Relaxed structures: Pna21 CdP2(010) on R-3c Al2O3(01-12)

1 cell of CdP2(010) on 2 of Al2O3(01-12), with [001] along [01-1-1]; the film is strained by −1.1% and −4.2% in the plane and +2.9% along its normal. The learned potential PET-MAD placed the film on the substrate, for up to three pairs of terminations. DFT then relaxed up to 6 Å on each side of the interface, with the rest of the substrate held and the rest of the film rigid, and the same atoms of each slab alone.

The interface (40 Al, 14 Cd, 60 O and 28 P atoms), relaxed in r2SCAN+rVV10:
142
Lattice="0 5.1145 0 -9.4981 0 0 0 0 51.2" pbc="T T F"
O -6.357 1.017 6.837
O -1.608 1.017 6.837
O -5.515 3.575 6.838
O -0.766 3.575 6.838
Al -4.884 0.123 7.245
Al -0.135 0.123 7.245
Al -6.988 2.68 7.245
Al -2.239 2.68 7.245
O -8.568 1.597 7.751
O -3.819 1.597 7.751
O -8.053 4.154 7.752
O -3.304 4.154 7.752
Al -7.141 0.474 8.526
Al -2.392 0.474 8.526
Al -9.48 3.032 8.527
Al -4.731 3.032 8.527
O -6.388 2.291 8.976
O -1.639 2.291 8.976
O -5.484 4.849 8.977
O -0.735 4.849 8.977
O -7.86 0.562 10.252
O -3.111 0.562 10.252
O -8.762 3.118 10.253
O -4.013 3.118 10.253
Al -7.122 2.348 10.638
Al -2.373 2.348 10.638
Al -4.75 4.905 10.639
Al -0.001 4.905 10.639
O -5.669 1.233 11.346
O -0.92 1.233 11.346
O -6.203 3.791 11.346
O -1.454 3.791 11.346
Al -7.124 0.119 12.054
Al -2.375 0.119 12.054
Al -4.749 2.676 12.054
Al 0 2.676 12.054
O -7.851 1.909 12.41
O -3.102 1.909 12.41
O -8.771 4.466 12.41
O -4.022 4.466 12.41
O -6.396 0.206 13.755
O -1.647 0.206 13.755
O -5.476 2.763 13.755
O -0.727 2.763 13.755
Al -7.124 1.996 14.11
Al -2.375 1.996 14.11
Al -4.749 4.553 14.11
Al 0 4.553 14.11
O -8.578 0.881 14.818
O -3.829 0.881 14.818
O -8.044 3.438 14.818
O -3.295 3.438 14.818
Al -4.749 2.323 15.526
Al 0 2.323 15.526
Al -7.124 4.881 15.526
Al -2.375 4.881 15.526
O -6.396 1.556 15.881
O -1.647 1.556 15.881
O -5.476 4.114 15.881
O -0.727 4.114 15.881
O -8.771 2.411 17.227
O -4.022 2.411 17.227
O -7.851 4.968 17.227
O -3.102 4.968 17.227
Al -7.124 1.643 17.582
Al -2.375 1.643 17.582
Al -4.749 4.201 17.582
Al 0 4.201 17.582
O -5.669 0.526 18.272
O -0.919 0.531 18.279
O -6.202 3.085 18.274
O -1.454 3.085 18.28
Al -9.49 1.971 18.997
Al -4.755 1.966 18.985
Al -7.117 4.526 19.003
Al -2.374 4.525 18.981
O -7.861 1.196 19.386
O -3.104 1.199 19.363
O -8.765 3.76 19.369
O -4.014 3.761 19.378
O -5.475 2.007 20.645
O -0.74 2.057 20.678
O -6.418 4.574 20.675
O -1.612 4.614 20.65
Al -7.125 1.233 21.131
Al -2.38 1.292 21.062
Al -4.783 3.842 21.083
Al -9.428 3.881 21.086
O -3.785 0.164 21.846
O -3.26 2.703 21.827
O -8.59 0.194 21.889
O -8.065 2.726 21.858
Al -2.292 4.191 22.317
Al -4.854 1.636 22.378
Al -0.095 1.699 22.389
Al -6.97 4.147 22.635
O -6.326 0.756 22.787
O -5.407 3.308 22.751
O -0.8 3.353 22.837
O -1.576 0.736 22.853
Cd -0.157 4.971 24.559
P -7.598 3.633 24.947
P -8.946 2.052 25.765
P -6.417 4.763 26.33
Cd -1.502 2.685 27.06
P -7.812 1.067 27.322
P -3.333 0.992 27.506
Cd -6.328 3.007 28.187
P -1.922 4.707 28.499
P -4.211 2.079 29.175
Cd -9.191 0.345 29.408
P -2.947 3.644 30.081
P -7.668 3.645 30.36
Cd -4.471 0.364 31.039
P -8.938 2.092 31.252
P -6.629 4.644 31.966
Cd -1.603 2.912 32.178
P -7.888 1.105 32.842
P -3.137 1.102 33.151
Cd -6.347 2.91 33.819
P -1.879 4.643 34.033
P -4.184 2.089 34.744
Cd -9.217 0.368 34.955
P -2.941 3.659 35.627
P -7.691 3.66 35.931
Cd -4.471 0.364 36.6
P -8.938 2.092 36.813
P -6.629 4.644 37.527
Cd -1.603 2.912 37.739
P -7.888 1.105 38.403
P -3.108 1.084 38.673
Cd -6.384 2.913 39.397
P -1.861 4.632 39.594
P -4.154 2.135 40.24
Cd -9.243 0.447 40.583
P -2.758 3.542 41.239
P -7.781 3.593 41.477
Cd -4.544 0.153 41.741
P -9.163 2.165 42.489
P -6.656 4.722 42.968
P -8.189 0.892 43.973
Cd -6.623 2.732 44.473

The strained slab of Pna21 CdP2(010) alone (14 Cd and 28 P atoms), relaxed in r2SCAN+rVV10:
42
Lattice="0 5.1145 0 -9.4981 0 0 0 0 33.6" pbc="T T F"
Cd -8.796 0.234 6.787
P -7.282 3.465 7.2
P -8.844 2.239 8.223
P -6.319 4.77 8.684
Cd -1.481 2.736 9.486
P -7.75 1.077 9.715
P -3.25 1.006 9.954
Cd -6.255 3.035 10.591
P -1.843 4.733 10.967
P -4.148 2.108 11.605
Cd -9.108 0.378 11.842
P -2.899 3.674 12.529
P -7.595 3.671 12.783
Cd -4.41 0.401 13.468
P -8.877 2.128 13.681
P -6.568 4.68 14.395
Cd -1.542 2.949 14.607
P -7.827 1.142 15.271
P -3.076 1.138 15.58
Cd -6.286 2.946 16.248
P -1.818 4.68 16.461
P -4.123 2.126 17.173
Cd -9.156 0.405 17.384
P -2.88 3.696 18.056
P -7.631 3.696 18.36
Cd -4.41 0.401 19.029
P -8.877 2.128 19.242
P -6.568 4.68 19.956
Cd -1.542 2.949 20.168
P -7.827 1.142 20.832
P -3.047 1.12 21.102
Cd -6.323 2.949 21.825
P -1.8 4.668 22.023
P -4.093 2.171 22.669
Cd -9.182 0.483 23.012
P -2.697 3.579 23.668
P -7.721 3.63 23.906
Cd -4.483 0.19 24.169
P -9.102 2.201 24.918
P -6.595 4.758 25.397
P -8.128 0.928 26.402
Cd -6.562 2.768 26.901
